Relaxed surfaces of MgCo3C (Pm-3m)

Miller indices refer to the conventional cell with roughly a = 3.8 Å. A slab's termination, or an adsorbate's site, needn't be the most stable one. Unless it was free, the lattice is the bulk crystal's, which may come from another functional.

A (100) slab (4 C, 12 Co and 4 Mg atoms), relaxed in r2SCAN with the first 10 atoms held:
20
Lattice="3.7932 0 0 0 3.7932 0 0 0 27.3229" pbc="T T F"
Co 1.897 0 10.875
Co 0 1.897 10.875
C 1.897 1.897 10.875
Mg 0 0 12.733
Co 1.897 1.897 12.733
Co 1.897 0 14.59
Co 0 1.897 14.59
C 1.897 1.897 14.59
Mg 0 0 16.448
Co 1.897 1.897 16.448
C 1.897 1.897 7.099
Co 1.897 0 7.242
Co 0 1.897 7.242
Mg 0 0 9.031
Co 1.897 1.897 9.003
Co 1.897 0 18.305
Co 0 1.897 18.305
C 1.897 1.897 18.315
Co 1.897 1.897 20.104
Mg 0 0 20.32

A (111) slab (10 C, 30 Co and 10 Mg atoms, net moment 0.2 μB), relaxed in r2SCAN:
50
Lattice="5.3644 0 0 0 9.1644 0 0 0 25.1934" pbc="T T F"
C 0 6.093 7.381
Mg 2.682 7.583 7.928
Mg 0 3.064 8.035
Co 2.682 2.82 8.247
Co 1.437 0.77 8.316
Co 3.928 0.77 8.316
Co 1.368 5.344 8.275
Co 3.996 5.344 8.275
Co 0 7.55 8.356
C 2.682 4.362 9.243
C 0 0.033 9.285
Co 0 1.46 10.449
Co 1.336 3.726 10.422
Co 4.028 3.726 10.422
Mg 0 5.99 10.437
Co 2.682 5.967 10.37
Co 1.357 8.32 10.37
Co 4.008 8.32 10.37
Mg 2.682 1.45 10.527
C 2.682 7.486 11.445
C 0 2.979 11.541
Co 1.328 2.152 12.634
Co 4.036 2.152 12.634
Mg 2.682 4.446 12.596
Co 0 4.454 12.623
Co 1.334 6.733 12.559
Co 4.03 6.733 12.559
Mg 0 9.031 12.592
Co 2.682 9.017 12.588
C 2.682 1.372 13.732
C 0 5.995 13.702
Co 0 7.514 14.736
Mg 2.682 7.455 14.669
Co 1.349 0.585 14.827
Co 4.016 0.585 14.827
Mg 0 2.9 14.77
Co 2.682 2.919 14.815
Co 1.329 5.163 14.757
Co 4.036 5.163 14.757
C 2.682 4.54 15.913
C 0 8.908 15.958
Co 0 1.376 16.861
Co 1.381 3.566 16.911
Co 3.983 3.566 16.911
Co 2.682 6.083 16.92
Co 1.433 8.145 16.884
Co 3.932 8.145 16.884
Mg 2.682 1.319 17.236
Mg 0 5.848 17.154
C 0 2.854 17.803

A (110) slab (8 C, 24 Co and 8 Mg atoms), relaxed in r2SCAN:
40
Lattice="5.3644 0 0 0 7.4303 0 0 0 25.0489" pbc="T T F"
Co 1.467 1.858 7.278
Co 3.898 1.858 7.278
C 0 1.858 8.397
Mg 2.682 3.886 8.398
Mg 2.682 7.259 8.398
C 0 5.573 8.55
Co 0 3.735 8.656
Co 0 7.41 8.656
Co 1.349 1.858 9.812
Co 4.015 1.858 9.812
Co 1.349 5.573 9.858
Co 4.016 5.573 9.858
C 2.682 1.858 11.144
Co 2.682 3.727 11.144
Co 2.682 7.418 11.144
Mg 0 0.014 11.226
Mg 0 3.701 11.226
C 2.682 5.573 11.228
Co 1.359 1.858 12.52
Co 4.005 1.858 12.52
Co 1.323 5.573 12.529
Co 4.042 5.573 12.529
C 0 1.858 13.821
Mg 2.682 3.73 13.823
Mg 2.682 7.416 13.823
Co 0 0.012 13.905
Co 0 3.703 13.905
C 0 5.573 13.905
Co 1.334 1.858 15.19
Co 4.031 1.858 15.19
Co 1.333 5.573 15.237
Co 4.032 5.573 15.237
Co 2.682 0.02 16.393
Co 2.682 3.695 16.393
C 2.682 1.858 16.499
Mg 0 0.171 16.651
Mg 0 3.544 16.651
C 2.682 5.573 16.652
Co 1.215 5.573 17.771
Co 4.149 5.573 17.771

A (210) slab (8 C, 24 Co and 8 Mg atoms, net moment 3.8 μB), relaxed in r2SCAN with the first 13 atoms held:
40
Lattice="3.7932 0 0 0 8.3425 0 0 0 27.8338" pbc="T T F"
Co 0 4.101 12.228
C 1.897 4.101 12.228
Co 1.897 8.272 12.228
Mg 0 1.584 13.072
Co 1.897 5.755 13.072
Co 1.897 3.239 13.917
Co 0 7.41 13.917
C 1.897 7.41 13.917
Co 1.897 0.722 14.762
Mg 0 4.893 14.762
Co 0 2.376 15.606
C 1.897 2.376 15.606
Co 1.897 6.547 15.606
Co 1.897 6.939 7.308
Mg 0 0.314 7.801
Co 1.897 3.982 8.133
C 1.897 5.76 8.74
Co 0 5.892 8.762
Co 1.897 1.614 8.88
Mg 0 3.246 9.708
Co 1.897 7.445 9.678
Co 0 0.727 10.523
C 1.897 0.769 10.524
Co 1.897 4.941 10.5
Co 1.897 2.433 11.409
Mg 0 6.581 11.374
Co 1.897 4.054 16.439
Mg 0 8.21 16.451
Co 1.897 1.494 17.301
Co 0 5.715 17.3
C 1.897 5.709 17.291
Mg 0 3.198 18.052
Co 1.897 7.38 18.142
Co 0 0.752 18.981
Co 1.897 4.881 19.021
C 1.897 0.6 19.082
Co 1.897 2.339 19.719
Mg 0 6.563 19.786
Co 0 3.924 20.467
C 1.897 3.919 20.609

A (100) slab (16 C, 48 Co and 16 Mg atoms, net moment 0.1 μB), relaxed in r2SCAN:
80
Lattice="3.7932 0 0 0 15.1729 0 0 0 29.1805" pbc="T T F"
Mg 0 11.602 6.924
Mg 0 15.096 7.149
Co 1.897 9.818 7.203
Co 1.897 13.287 7.25
C 1.897 1.914 8.923
C 1.897 5.605 8.942
Co 1.897 0.061 9.015
C 1.897 9.368 8.991
Co 0 9.502 8.958
Co 1.897 11.376 9.014
C 1.897 13.292 9.02
Co 0 1.904 9.097
Co 1.897 3.757 9.113
Co 0 5.61 9.092
Co 1.897 7.481 9.081
Co 0 13.285 9.075
Co 1.897 1.892 10.863
Mg 0 3.777 10.911
Co 1.897 5.676 10.858
Mg 0 7.585 10.872
Co 1.897 9.47 10.856
Mg 0 11.368 10.875
Co 1.897 13.286 10.885
Mg 0 15.169 10.877
C 1.897 1.888 12.719
Co 1.897 3.782 12.75
Co 0 5.687 12.749
C 1.897 5.677 12.717
Co 1.897 7.576 12.735
Co 0 9.477 12.734
C 1.897 9.472 12.726
Co 1.897 11.37 12.735
Co 0 13.269 12.741
C 1.897 13.27 12.734
Co 1.897 15.168 12.75
Co 0 1.881 12.757
Co 1.897 1.891 14.595
Mg 0 3.787 14.593
Co 1.897 5.68 14.586
Mg 0 7.577 14.586
Co 1.897 9.478 14.587
Mg 0 11.373 14.587
Co 1.897 13.267 14.594
Mg 0 15.163 14.594
Co 0 1.89 16.443
Co 1.897 3.783 16.445
Co 0 5.683 16.44
C 1.897 5.683 16.445
Co 1.897 7.582 16.431
Co 0 9.467 16.424
Co 1.897 11.368 16.431
Co 0 13.274 16.433
Co 1.897 15.163 16.446
C 1.897 1.886 16.456
C 1.897 9.475 16.463
C 1.897 13.264 16.463
Mg 0 0 18.309
Co 1.897 1.883 18.324
Mg 0 3.781 18.305
Co 1.897 5.699 18.295
Mg 0 7.582 18.304
Co 1.897 9.479 18.318
Mg 0 11.364 18.27
Co 1.897 13.263 18.324
Co 0 5.698 20.105
Co 0 9.492 20.084
Co 1.897 11.344 20.068
Co 0 13.197 20.088
Co 1.897 15.067 20.1
C 1.897 1.781 20.189
Co 0 1.915 20.224
Co 1.897 3.789 20.165
C 1.897 5.705 20.16
Co 1.897 7.647 20.166
C 1.897 13.192 20.239
C 1.897 9.5 20.259
Co 1.897 5.7 21.931
Co 1.897 2.23 21.977
Mg 0 7.509 22.031
Mg 0 4.015 22.255
